Relaxed crystal structures

CaInBrCl2 (Cmcm), relaxed in r2SCAN+rVV10:
{"group": "Cmcm", "cell": {"a": 4.043, "b": 13.014, "c": 10.952}, "sites": [["Ca", "4a", 0, 0, 0], ["In", "4c", 0, 0.2486, 0.25], ["Br", "4c", 0, 0.935, 0.25], ["Cl", "8f", 0, 0.3633, 0.5392]]}

MgInBr3 (Cmcm), relaxed in r2SCAN+rVV10:
{"group": "Cmcm", "cell": {"a": 3.884, "b": 13.791, "c": 10.487}, "sites": [["Mg", "4a", 0, 0, 0], ["In", "4c", 0, 0.2714, 0.25], ["Br", "4c", 0, 0.9512, 0.25], ["Br", "8f", 0, 0.3706, 0.5379]]}

InSnBr3 (Cmcm), relaxed in r2SCAN+rVV10:
{"group": "Cmcm", "cell": {"a": 4.33, "b": 13.667, "c": 11.041}, "sites": [["Sn", "4a", 0, 0, 0], ["In", "4c", 0, 0.2495, 0.25], ["Br", "4c", 0, 0.9256, 0.25], ["Br", "8f", 0, 0.3573, 0.5565]]}

KSnBr3 (Cmcm), relaxed in r2SCAN+rVV10:
{"group": "Cmcm", "cell": {"a": 4.31, "b": 13.967, "c": 10.934}, "sites": [["Sn", "4a", 0, 0, 0], ["K", "4c", 0, 0.25, 0.25], ["Br", "4c", 0, 0.9242, 0.25], ["Br", "8f", 0, 0.3579, 0.557]]}

CsSnBr3 (Cmcm), relaxed in r2SCAN+rVV10:
{"group": "Cmcm", "cell": {"a": 4.415, "b": 14.227, "c": 11.519}, "sites": [["Sn", "4a", 0, 0, 0], ["Cs", "4c", 0, 0.2512, 0.25], ["Br", "4c", 0, 0.9558, 0.25], ["Br", "8f", 0, 0.3612, 0.5393]]}

CsSnCl3 (Cmcm), relaxed in r2SCAN+rVV10:
{"group": "Cmcm", "cell": {"a": 4.26, "b": 13.577, "c": 10.995}, "sites": [["Sn", "4a", 0, 0, 0], ["Cs", "4c", 0, 0.2511, 0.25], ["Cl", "4c", 0, 0.9567, 0.25], ["Cl", "8f", 0, 0.3629, 0.5391]]}

CdSnSCl2 (Cmcm), relaxed in r2SCAN:
{"group": "Cmcm", "cell": {"a": 3.972, "b": 13.351, "c": 9.702}, "sites": [["Cd", "4a", 0, 0, 0], ["Sn", "4c", 0, 0.3043, 0.25], ["S", "4c", 0, 0.9352, 0.25], ["Cl", "8f", 0, 0.3631, 0.5383]]}

LiSbSBr2 (Cmcm), relaxed in r2SCAN+rVV10:
{"group": "Cmcm", "cell": {"a": 3.829, "b": 13.447, "c": 9.309}, "sites": [["Li", "4a", 0, 0, 0], ["Sb", "4c", 0, 0.3188, 0.25], ["S", "4c", 0, 0.9407, 0.25], ["Br", "8f", 0, 0.3612, 0.5508]]}

NaSbSCl2 (Cmcm), relaxed in r2SCAN:
{"group": "Cmcm", "cell": {"a": 3.742, "b": 14.822, "c": 11.364}, "sites": [["Na", "4a", 0, 0, 0], ["Sb", "4c", 0, 0.3555, 0.25], ["S", "4c", 0, 0.9671, 0.25], ["Cl", "8f", 0, 0.367, 0.4809]]}

CdSnSeBr2 (Cmcm), relaxed in r2SCAN:
{"group": "Cmcm", "cell": {"a": 4.127, "b": 14.1, "c": 10.18}, "sites": [["Cd", "4a", 0, 0, 0], ["Sn", "4c", 0, 0.3076, 0.25], ["Se", "4c", 0, 0.938, 0.25], ["Br", "8f", 0, 0.362, 0.5418]]}

MgSnSeBr2 (Cmcm), relaxed in r2SCAN+rVV10:
{"group": "Cmcm", "cell": {"a": 3.932, "b": 13.556, "c": 10.284}, "sites": [["Mg", "4a", 0, 0, 0], ["Sn", "4c", 0, 0.3122, 0.25], ["Se", "4c", 0, 0.9504, 0.25], ["Br", "8f", 0, 0.3661, 0.5391]]}

CdGeSeBr2 (Cmcm), relaxed in r2SCAN:
{"group": "Cmcm", "cell": {"a": 3.87, "b": 14.626, "c": 10.642}, "sites": [["Cd", "4a", 0, 0, 0], ["Ge", "4c", 0, 0.3375, 0.25], ["Se", "4c", 0, 0.9534, 0.25], ["Br", "8f", 0, 0.3628, 0.5223]]}

CdSnSBr2 (Cmcm), relaxed in r2SCAN+rVV10:
{"group": "Cmcm", "cell": {"a": 4.044, "b": 13.857, "c": 9.66}, "sites": [["Cd", "4a", 0, 0, 0], ["Sn", "4c", 0, 0.3075, 0.25], ["S", "4c", 0, 0.9326, 0.25], ["Br", "8f", 0, 0.3612, 0.5533]]}

RbSnCl3 (Cmcm), relaxed in r2SCAN+rVV10:
{"group": "Cmcm", "cell": {"a": 4.211, "b": 13.358, "c": 10.67}, "sites": [["Sn", "4a", 0, 0, 0], ["Rb", "4c", 0, 0.251, 0.25], ["Cl", "4c", 0, 0.9384, 0.25], ["Cl", "8f", 0, 0.36, 0.549]]}

CsSnBr2F (Cmcm), relaxed in r2SCAN:
{"group": "Cmcm", "cell": {"a": 4.499, "b": 17.083, "c": 9.089}, "sites": [["Sn", "4a", 0, 0, 0], ["Cs", "4c", 0, 0.2044, 0.25], ["F", "4c", 0, 0.0268, 0.25], ["Br", "8f", 0, 0.3776, 0.4786]]}

CsGeBr2Cl (Cmcm), relaxed in r2SCAN+rVV10:
{"group": "Cmcm", "cell": {"a": 4.158, "b": 14.805, "c": 10.383}, "sites": [["Ge", "4a", 0, 0, 0], ["Cs", "4c", 0, 0.265, 0.25], ["Cl", "4c", 0, 0.9536, 0.25], ["Br", "8f", 0, 0.3753, 0.5495]]}
